Relaxed structures from a DFT study of Ti(cyclo[CCHCHCHCHCH]) adsorbed on Si-terminated C49-TiSi2(021) (axes a < c < b)

They can include metastable forms and reference structures, such as a clean host or a free molecule. Learned potentials proposed many of the starting structures, and made any amorphous part.

A slab (C6H5Si60Ti31), relaxed in rev-vdW-DF2 with the first 50 atoms held:
102
Lattice="11.7086 0 0 -1.6479 11.592 0 0 0 25" pbc="T T F"
Si 1.822 2.099 6
Si 10.859 4.418 6
Si 8.188 6.736 6
Si 5.517 9.055 6
Si 2.845 11.373 6
Si 8.806 2.053 6.371
Si 6.135 4.371 6.371
Si 3.464 6.689 6.371
Si 0.793 9.008 6.371
Si 9.83 11.326 6.371
Ti 7.108 0.096 7.026
Ti 4.437 2.414 7.026
Ti 1.766 4.732 7.026
Ti -0.906 7.051 7.026
Ti 8.132 9.369 7.026
Ti 11.299 2.226 7.299
Ti 8.627 4.544 7.299
Ti 5.956 6.863 7.299
Ti 3.285 9.181 7.299
Ti 0.614 11.499 7.299
Si 9.6 0.269 7.954
Si 6.929 2.587 7.954
Si 4.258 4.906 7.954
Si 1.586 7.224 7.954
Si -1.085 9.543 7.954
Si 4.876 0.222 8.325
Si 2.205 2.541 8.325
Si -0.466 4.859 8.325
Si 8.571 7.177 8.325
Si 5.9 9.496 8.325
Si 0.732 0.844 9.162
Si 9.77 3.162 9.162
Si 7.098 5.481 9.162
Si 4.427 7.799 9.162
Si 1.756 10.117 9.162
Si 7.717 0.797 9.533
Si 5.045 3.115 9.533
Si 2.374 5.434 9.533
Si -0.297 7.752 9.533
Si 8.74 10.07 9.533
Ti 3.347 1.158 10.188
Ti 0.676 3.477 10.188
Ti 9.713 5.795 10.188
Ti 7.042 8.114 10.188
Ti 4.371 10.432 10.188
Ti 10.209 0.97 10.46
Ti 7.538 3.289 10.46
Ti 4.866 5.607 10.46
Ti 2.195 7.926 10.46
Ti -0.476 10.244 10.46
Si 5.846 1.327 11.125
Si 3.163 3.656 11.125
Si 0.494 5.98 11.131
Si 9.537 8.29 11.139
Si 6.875 10.604 11.131
Si 1.14 1.311 11.508
Si 10.171 3.647 11.516
Si 7.501 5.945 11.54
Si 4.851 8.264 11.516
Si 2.161 10.587 11.508
Si 8.716 1.941 12.314
Si 6.03 4.25 12.324
Si 3.367 6.584 12.314
Si 0.698 8.906 12.334
Si 9.743 11.218 12.334
Si 3.95 1.853 12.741
Si 1.249 4.174 12.784
Si 10.279 6.46 12.816
Si 7.62 8.767 12.816
Si 4.98 11.098 12.784
Ti 11.254 2.188 13.326
Ti 3.254 9.131 13.326
Ti 8.559 4.475 13.391
Ti 5.898 6.785 13.392
Ti 0.582 11.463 13.361
Ti 6.495 2.047 13.539
Ti 3.784 4.4 13.539
Ti 1.119 6.69 13.603
Ti 10.158 9.006 13.616
Ti 7.489 11.323 13.603
Si 1.963 2.426 14.362
Si -0.548 4.76 14.361
Si 8.501 7.096 14.396
Si 5.813 9.401 14.361
Si 3.15 11.558 14.362
Si 8.914 2.141 14.627
Si 3.537 6.808 14.628
Si 0.897 9.117 14.653
Si 9.923 11.445 14.653
Si 6.181 4.423 14.818
Ti 4.256 2.205 15.347
C 5.584 3.735 16.519
H 7.095 2.169 16.616
H 3.821 5.009 16.619
C 6.07 2.444 16.869
C 4.238 4.033 16.87
C 5.219 1.458 17.432
C 3.383 3.051 17.434
H 5.608 0.458 17.626
H 2.338 3.295 17.629
C 3.87 1.758 17.7
H 3.199 0.984 18.073

A slab (C6H5Si60Ti31), relaxed in rev-vdW-DF2 with the first 50 atoms held:
102
Lattice="11.7086 0 0 -1.6479 11.592 0 0 0 25" pbc="T T F"
Si 1.822 2.099 6
Si 10.859 4.418 6
Si 8.188 6.736 6
Si 5.517 9.055 6
Si 2.845 11.373 6
Si 8.806 2.053 6.371
Si 6.135 4.371 6.371
Si 3.464 6.689 6.371
Si 0.793 9.008 6.371
Si 9.83 11.326 6.371
Ti 7.108 0.096 7.026
Ti 4.437 2.414 7.026
Ti 1.766 4.732 7.026
Ti -0.906 7.051 7.026
Ti 8.132 9.369 7.026
Ti 11.299 2.226 7.299
Ti 8.627 4.544 7.299
Ti 5.956 6.863 7.299
Ti 3.285 9.181 7.299
Ti 0.614 11.499 7.299
Si 9.6 0.269 7.954
Si 6.929 2.587 7.954
Si 4.258 4.906 7.954
Si 1.586 7.224 7.954
Si -1.085 9.543 7.954
Si 4.876 0.222 8.325
Si 2.205 2.541 8.325
Si -0.466 4.859 8.325
Si 8.571 7.177 8.325
Si 5.9 9.496 8.325
Si 0.732 0.844 9.162
Si 9.77 3.162 9.162
Si 7.098 5.481 9.162
Si 4.427 7.799 9.162
Si 1.756 10.117 9.162
Si 7.717 0.797 9.533
Si 5.045 3.115 9.533
Si 2.374 5.434 9.533
Si -0.297 7.752 9.533
Si 8.74 10.07 9.533
Ti 3.347 1.158 10.188
Ti 0.676 3.477 10.188
Ti 9.713 5.795 10.188
Ti 7.042 8.114 10.188
Ti 4.371 10.432 10.188
Ti 10.209 0.97 10.46
Ti 7.538 3.289 10.46
Ti 4.866 5.607 10.46
Ti 2.195 7.926 10.46
Ti -0.476 10.244 10.46
Si 5.839 1.333 11.118
Si 0.498 5.978 11.131
Si 9.535 8.294 11.132
Si 6.877 10.602 11.127
Si 3.156 3.653 11.154
Si 1.119 1.293 11.491
Si 10.168 3.65 11.5
Si 7.509 5.961 11.528
Si 4.853 8.27 11.513
Si 2.165 10.584 11.498
Si 8.713 1.941 12.311
Si 6.036 4.262 12.322
Si 3.375 6.595 12.322
Si 0.699 8.899 12.33
Si 9.737 11.21 12.334
Si 3.969 1.849 12.731
Si 1.228 4.175 12.842
Si 10.284 6.476 12.788
Si 7.62 8.777 12.811
Si 4.991 11.096 12.756
Ti 11.202 2.182 13.296
Ti 3.254 9.15 13.323
Ti 0.594 11.441 13.342
Ti 8.574 4.485 13.356
Ti 5.91 6.793 13.384
Ti 6.51 2.016 13.537
Ti 3.76 4.419 13.584
Ti 1.117 6.699 13.6
Ti 10.162 9.008 13.604
Ti 7.492 11.326 13.602
Si 1.826 2.296 14.378
Si -0.602 4.812 14.366
Si 8.505 7.099 14.37
Si 5.81 9.412 14.358
Si 3.212 11.577 14.372
Si 8.89 2.148 14.638
Si 3.549 6.843 14.633
Si 0.897 9.117 14.647
Si 9.934 11.456 14.647
Si 6.185 4.355 14.668
Ti 4.272 2.237 15.306
C 2.296 2.492 16.192
H 2.499 4.685 16.184
C 2.95 3.745 16.508
H 2.234 0.361 16.694
C 2.756 1.308 16.855
C 4.151 3.739 17.238
H 4.683 4.679 17.405
C 4.005 1.307 17.492
C 4.744 2.521 17.629
H 4.424 0.374 17.87
H 5.731 2.51 18.087

A slab (C6H5Si60Ti31), relaxed in rev-vdW-DF2 with the first 50 atoms held:
102
Lattice="11.7086 0 0 -1.6479 11.592 0 0 0 25" pbc="T T F"
Si 1.822 2.099 6
Si 10.859 4.418 6
Si 8.188 6.736 6
Si 5.517 9.055 6
Si 2.845 11.373 6
Si 8.806 2.053 6.371
Si 6.135 4.371 6.371
Si 3.464 6.689 6.371
Si 0.793 9.008 6.371
Si 9.83 11.326 6.371
Ti 7.108 0.096 7.026
Ti 4.437 2.414 7.026
Ti 1.766 4.732 7.026
Ti -0.906 7.051 7.026
Ti 8.132 9.369 7.026
Ti 11.299 2.226 7.299
Ti 8.627 4.544 7.299
Ti 5.956 6.863 7.299
Ti 3.285 9.181 7.299
Ti 0.614 11.499 7.299
Si 9.6 0.269 7.954
Si 6.929 2.587 7.954
Si 4.258 4.906 7.954
Si 1.586 7.224 7.954
Si -1.085 9.543 7.954
Si 4.876 0.222 8.325
Si 2.205 2.541 8.325
Si -0.466 4.859 8.325
Si 8.571 7.177 8.325
Si 5.9 9.496 8.325
Si 0.732 0.844 9.162
Si 9.77 3.162 9.162
Si 7.098 5.481 9.162
Si 4.427 7.799 9.162
Si 1.756 10.117 9.162
Si 7.717 0.797 9.533
Si 5.045 3.115 9.533
Si 2.374 5.434 9.533
Si -0.297 7.752 9.533
Si 8.74 10.07 9.533
Ti 3.347 1.158 10.188
Ti 0.676 3.477 10.188
Ti 9.713 5.795 10.188
Ti 7.042 8.114 10.188
Ti 4.371 10.432 10.188
Ti 10.209 0.97 10.46
Ti 7.538 3.289 10.46
Ti 4.866 5.607 10.46
Ti 2.195 7.926 10.46
Ti -0.476 10.244 10.46
Si 5.846 1.339 11.143
Si 3.175 3.652 11.137
Si 6.865 10.609 11.138
Si 0.499 5.969 11.156
Si 9.532 8.291 11.16
Si 1.146 1.299 11.481
Si 10.175 3.628 11.495
Si 7.501 5.947 11.5
Si 4.819 8.273 11.48
Si 2.153 10.576 11.526
Si 8.71 1.938 12.318
Si 6.036 4.26 12.322
Si 3.324 6.581 12.32
Si 9.741 11.174 12.321
Si 0.679 8.882 12.377
Si 10.306 6.483 12.713
Si 3.947 1.835 12.82
Si 1.277 4.154 12.782
Si 7.627 8.796 12.793
Si 4.956 11.121 12.82
Ti 11.283 2.14 13.265
Ti 8.592 4.49 13.327
Ti 5.862 6.837 13.272
Ti 3.299 9.119 13.339
Ti 0.552 11.502 13.343
Ti 6.489 2.083 13.627
Ti 3.794 4.392 13.607
Ti 7.507 11.329 13.607
Ti 1.092 6.686 13.65
Ti 10.156 8.984 13.67
Si 2.13 2.462 14.35
Si 5.831 9.411 14.349
Si 4.832 0.167 14.412
Si -0.615 4.406 14.377
Si 8.123 6.925 14.383
Si 8.956 2.163 14.628
Si 6.231 4.546 14.634
Si 3.589 6.814 14.618
Si 9.931 11.506 14.614
Si 1.15 9.401 14.718
Ti 10.376 6.562 15.272
C 0.141 8.267 15.872
H 10.08 9.581 15.939
H 1.665 6.718 16.18
C -1.223 8.593 16.211
C 0.631 7.018 16.379
C 9.714 7.79 17.116
C -0.158 6.195 17.24
H 8.71 8.114 17.387
H 0.259 5.255 17.6
C 10.259 6.604 17.637
H 9.663 5.97 18.293

A slab (C6H5Si60Ti31), relaxed in rev-vdW-DF2 with the first 50 atoms held:
102
Lattice="11.7086 0 0 -1.6479 11.592 0 0 0 25" pbc="T T F"
Si 1.822 2.099 6
Si 10.859 4.418 6
Si 8.188 6.736 6
Si 5.517 9.055 6
Si 2.845 11.373 6
Si 8.806 2.053 6.371
Si 6.135 4.371 6.371
Si 3.464 6.689 6.371
Si 0.793 9.008 6.371
Si 9.83 11.326 6.371
Ti 7.108 0.096 7.026
Ti 4.437 2.414 7.026
Ti 1.766 4.732 7.026
Ti -0.906 7.051 7.026
Ti 8.132 9.369 7.026
Ti 11.299 2.226 7.299
Ti 8.627 4.544 7.299
Ti 5.956 6.863 7.299
Ti 3.285 9.181 7.299
Ti 0.614 11.499 7.299
Si 9.6 0.269 7.954
Si 6.929 2.587 7.954
Si 4.258 4.906 7.954
Si 1.586 7.224 7.954
Si -1.085 9.543 7.954
Si 4.876 0.222 8.325
Si 2.205 2.541 8.325
Si -0.466 4.859 8.325
Si 8.571 7.177 8.325
Si 5.9 9.496 8.325
Si 0.732 0.844 9.162
Si 9.77 3.162 9.162
Si 7.098 5.481 9.162
Si 4.427 7.799 9.162
Si 1.756 10.117 9.162
Si 7.717 0.797 9.533
Si 5.045 3.115 9.533
Si 2.374 5.434 9.533
Si -0.297 7.752 9.533
Si 8.74 10.07 9.533
Ti 3.347 1.158 10.188
Ti 0.676 3.477 10.188
Ti 9.713 5.795 10.188
Ti 7.042 8.114 10.188
Ti 4.371 10.432 10.188
Ti 10.209 0.97 10.46
Ti 7.538 3.289 10.46
Ti 4.866 5.607 10.46
Ti 2.195 7.926 10.46
Ti -0.476 10.244 10.46
Si 5.838 1.344 11.148
Si 3.172 3.651 11.145
Si 0.498 5.976 11.143
Si 9.542 8.292 11.137
Si 6.872 10.613 11.141
Si 1.178 1.284 11.49
Si 10.132 3.625 11.462
Si 7.49 5.962 11.501
Si 4.846 8.285 11.513
Si 2.183 10.599 11.514
Si 6.015 4.256 12.317
Si 3.377 6.588 12.319
Si 0.705 8.913 12.319
Si 8.715 1.935 12.357
Si 9.752 11.217 12.361
Si 1.25 4.172 12.799
Si 10.281 6.492 12.829
Si 7.621 8.786 12.814
Si 4.964 11.116 12.817
Si 3.925 1.824 12.851
Ti 11.266 2.171 13.185
Ti 8.543 4.51 13.283
Ti 5.909 6.82 13.338
Ti 3.252 9.142 13.342
Ti 0.594 11.438 13.356
Ti 6.492 2.063 13.627
Ti 3.768 4.368 13.61
Ti 1.131 6.716 13.566
Ti 10.157 8.992 13.593
Ti 7.509 11.331 13.621
Si 2.025 2.43 14.339
Si 11.008 4.62 14.283
Si 4.83 0.139 14.377
Si 8.47 7.082 14.36
Si 5.828 9.425 14.363
Si 6.212 4.473 14.628
Si 3.543 6.787 14.633
Si 0.883 9.092 14.64
Si 9.018 2.204 14.692
Si 9.972 11.356 14.737
Ti -0.263 2.055 15.851
C -0.429 4.297 16.129
H 1.749 4.48 16.21
C 0.875 3.989 16.641
H 9.147 4.116 16.628
C 10.152 3.757 16.856
C 1.054 3.009 17.634
H 2.063 2.723 17.933
C 10.337 2.791 17.865
C -0.069 2.341 18.183
H 9.468 2.344 18.349
H 0.071 1.534 18.902
